Relaxed crystal structures

Mn2UO6 (P312), relaxed in r2SCAN+U:
{"group": "P312", "cell": {"a": 5.224, "c": 4.574}, "sites": [["Mn", "1a", 0, 0, 0], ["U", "1d", "1/3", "2/3", 0.5], ["Mn", "1f", "2/3", "1/3", 0.5], ["O", "6l", 0.3636, 0.0241, 0.2718]]}

Mn2UO6 (P42/mnm), relaxed in r2SCAN+U:
{"group": "P4_2/mnm", "cell": {"a": 4.948, "c": 9.023}, "sites": [["Mn", "4e", 0, 0, 0.3399], ["U", "2a", 0, 0, 0], ["O", "4f", 0.3198, 0.3198, 0], ["O", "8j", 0.3193, 0.3193, 0.3255]]}
